Relaxed surfaces of AgZn2AlSe4 (I-4)

Miller indices refer to the conventional cell with roughly a = 5.8 Å, c = 11.3 Å. A slab's termination, or an adsorbate's site, needn't be the most stable one. Unless it was free, the lattice is the bulk crystal's, which may come from another functional.

A (102) slab (6 Ag, 6 Al, 24 Se and 12 Zn atoms), relaxed in r2SCAN+rVV10 with the first 16 atoms held:
48
Lattice="5.7058 0 0 0 16.1779 0 0 0 24.7178" pbc="T T F"
Se 1.526 4.072 11.244
Se 1.382 0.172 11.31
Al 2.853 2.071 11.328
Zn 2.853 6.116 11.328
Zn 2.853 10.16 11.328
Se 1.327 12.098 11.308
Ag 2.853 14.205 11.328
Se 1.471 8.121 11.451
Se 4.18 1.997 13.33
Se 4.235 6.248 13.333
Se 4.379 10.149 13.267
Zn 0 0.059 13.351
Ag 0 4.103 13.351
Al 0 8.148 13.351
Zn 0 12.192 13.351
Se 4.324 14.197 13.473
Se 1.724 8.163 6.774
Se 1.298 16.065 7.084
Se 1.153 4.375 7.152
Se 1.309 12.116 7.346
Ag 2.317 2.141 7.733
Zn 2.529 10.129 7.825
Al 2.386 6.204 7.858
Zn 2.466 14.213 7.906
Ag 0.379 8.081 9.013
Zn 0.145 0.102 9.156
Zn 5.701 4.032 9.258
Se 4.241 6.123 9.321
Al 5.673 12.151 9.319
Se 4.441 14.186 9.262
Se 4.308 2.038 9.408
Se 4.337 10.139 9.363
Se 1.524 0.023 15.302
Se 1.408 8.225 15.283
Se 1.457 12.211 15.309
Se 1.579 4.111 15.439
Zn 2.812 6.241 15.358
Al 2.86 14.188 15.423
Zn 2.946 1.979 15.458
Ag 3.274 10.237 15.704
Al 5.31 4.205 16.666
Zn 5.356 8.289 16.899
Zn 5.307 12.129 16.891
Ag 5.216 16.162 16.918
Se 4.242 6.182 17.362
Se 4.245 2.326 17.477
Se 3.956 14.02 17.496
Se 4.521 10.166 17.971

A (110) slab (6 Ag, 6 Al, 24 Se and 12 Zn atoms), relaxed in r2SCAN+rVV10:
48
Lattice="8.0692 0 0 0 11.4673 0 0 0 26.5038" pbc="T T F"
Se 2.848 9.968 6.955
Se 7.223 4.534 7.313
Zn 3.578 8.195 8.224
Zn 7.942 6.406 8.6
Se 5.993 7.887 8.761
Se 2.037 2.011 8.894
Al 7.816 2.98 8.938
Zn 2.884 11.086 8.948
Ag 5.354 5.297 9.186
Se 6.052 1.412 9.458
Se 2.042 6.801 9.565
Ag 0.349 0.182 9.704
Zn 5.859 8.645 11.013
Se 3.769 10.019 11.041
Se 8.006 4.148 11.129
Zn 2.091 2.845 11.19
Se 4.177 4.188 11.244
Al 1.955 8.445 11.311
Se 8.045 9.817 11.396
Al 6.083 2.707 11.454
Se 5.901 7.191 13.021
Se 1.93 1.435 13.177
Zn 4.022 5.642 13.196
Ag 4.094 11.46 13.193
Ag 8.01 5.727 13.311
Se 2.105 7.169 13.327
Zn 0.013 11.375 13.308
Se 6.203 1.458 13.483
Se 4.059 4.084 15.108
Al 6.021 8.441 15.05
Al 2.079 2.712 15.193
Zn 1.944 8.579 15.313
Se 7.927 9.921 15.26
Se 4.098 9.882 15.375
Zn 6.245 2.911 15.491
Se 0.266 4.285 15.463
Ag 3.686 5.916 16.8
Se 1.993 1.067 16.939
Se 6.052 7.146 17.045
Ag 6.749 11.031 17.318
Zn 1.151 5.353 17.556
Se 1.998 7.745 17.61
Al 4.288 8.714 17.566
Se 6.111 2.153 17.742
Zn 4.161 0.672 17.904
Zn 0.457 2.461 18.28
Se 4.881 10.268 19.191
Se 1.187 4.235 19.549

A (103) slab (4 Ag, 4 Al, 16 Se and 8 Zn atoms), relaxed in r2SCAN+rVV10 with the first 12 atoms held:
32
Lattice="5.7058 0 0 -2.8529 10.3017 0 0 0 26.6993" pbc="T T F"
Se 4.379 1.204 11.077
Zn 0 3.191 11.56
Se -1.382 5.133 12.074
Zn 0 7.157 12.354
Se -1.526 9.061 12.714
Ag 2.853 0.821 13.148
Se 1.382 2.928 13.551
Al 2.853 4.787 13.942
Se 1.526 6.765 14.252
Zn 2.853 8.753 14.736
Se 4.324 0.393 15.25
Zn 0 2.417 15.53
Se 4.148 2.142 7.17
Se -1.122 6.046 7.549
Al -0.47 3.876 8.159
Se -1.516 9.867 8.767
Zn -0.301 7.815 8.877
Zn 2.849 1.511 9.054
Se 1.401 3.562 9.613
Ag 3.143 5.585 9.663
Se 1.496 7.586 10.442
Al 2.876 9.572 10.724
Se 4.306 4.444 15.859
Ag 0.403 6.388 16.614
Se -1.438 8.422 16.713
Al 2.848 0.044 17.133
Se 1.621 2.138 17.405
Zn 2.615 4.403 17.501
Zn 2.38 8.027 18.216
Ag -0.147 1.064 18.728
Se 1.582 5.906 18.899
Se 0.957 9.726 19.225

A (121) slab (5 Ag, 5 Al, 20 Se and 10 Zn atoms), relaxed in r2SCAN+rVV10 with the first 15 atoms held:
40
Lattice="7.0109 0 0 -0.0454 10.6894 0 0 0 27.4767" pbc="T T F"
Zn 5.827 5.34 11.559
Se 0.085 9.943 11.819
Ag 4.644 9.157 12.182
Se 5.756 3.02 12.395
Al 3.505 2.284 12.804
Se 4.657 6.763 13.199
Zn 2.322 6.101 13.427
Se 3.478 0.1 13.804
Zn 1.138 9.918 14.05
Se 2.452 3.832 14.31
Ag 0 3.046 14.672
Se 1.067 7.598 14.885
Al 5.827 6.863 15.295
Se 0.014 0.652 15.69
Zn 4.644 10.68 15.918
Se 0.269 8.064 8.14
Ag 6.651 10.416 8.2
Se 5.77 1.913 8.714
Zn 5.127 7.553 9.077
Se 5.031 5.257 9.29
Zn 3.918 0.81 9.628
Se 3.443 9.138 9.792
Ag 2.764 4.718 10.163
Al 1.18 8.403 10.296
Se 2.291 2.212 10.741
Zn 6.919 1.499 10.8
Se 1.114 6.237 11.363
Se 5.806 4.739 16.447
Zn 3.455 3.545 16.482
Se 4.863 8.289 16.993
Ag 2.033 7.898 17.267
Se 3.548 1.418 17.55
Al 1.206 0.872 17.854
Se 2.404 5.262 17.945
Al 4.602 6.007 18.145
Zn 6.695 8.15 18.752
Zn 0.329 4.407 18.966
Se 1.468 9.538 19.152
Se 6.963 2.18 19.328
Se 6 6.213 20.011
